Relaxed structures: Sc2AgTiN4

One point defect at a time was put into Sc2AgTiN4: Ti vacancy; Ti-on-Ag antisite. The perfect cell has 32 atoms. Its lattice was held, and the atoms relaxed.

Sc2AgTiN4 (P-6m2), relaxed in PBEsol (VASP):
{"group": "P-6m2", "cell": {"a": 3.578, "c": 9.201}, "sites": [["Ag", "1d", "1/3", "2/3", 0.5], ["N", "1e", "2/3", "1/3", 0], ["N", "1f", "2/3", "1/3", 0.5], ["N", "2h", "1/3", "2/3", 0.2157], ["Sc", "2i", "2/3", "1/3", 0.2586], ["Ti", "1c", "1/3", "2/3", 0]]}

A neutral Ti vacancy in Sc2AgTiN4 (P-6m2), 32-atom cell, relaxed in PBEsol (VASP):
{"group": "P-6m2", "cell": {"a": 7.156, "c": 9.201}, "sites": [["Ag", "1b", 0, 0, 0.5], ["Ag", "3k", 0.0039, 0.502, 0.5], ["N", "1c", "1/3", "2/3", 0], ["N", "1d", "1/3", "2/3", 0.5], ["N", "2g", 0, 0, 0.2718], ["N", "3j", 0.3709, 0.1855, 0], ["N", "3k", 0.3446, 0.1723, 0.5], ["N", "6n", 0.0027, 0.5013, 0.222], ["Sc", "2h", "1/3", "2/3", 0.2491], ["Sc", "6n", 0.3312, 0.1656, 0.2486], ["Ti", "3j", 0.5051, 0.0101, 0]]}

A neutral Ti-on-Ag antisite in Sc2AgTiN4 (P-6m2), 32-atom cell, relaxed in PBEsol (VASP):
{"group": "P-6m2", "cell": {"a": 7.156, "c": 9.201}, "sites": [["Ag", "3k", 0.5185, 0.0371, 0.5], ["N", "1c", "1/3", "2/3", 0], ["N", "1d", "1/3", "2/3", 0.5], ["N", "2g", 0, 0, 0.2365], ["N", "3j", 0.3227, 0.1614, 0], ["N", "3k", 0.2971, 0.1485, 0.5], ["N", "6n", 0.5006, 0.0013, 0.2143], ["Sc", "2h", "1/3", "2/3", 0.2707], ["Sc", "6n", 0.3365, 0.1682, 0.2523], ["Ti", "1a", 0, 0, 0], ["Ti", "1b", 0, 0, 0.5], ["Ti", "3j", 0.0093, 0.5047, 0]]}
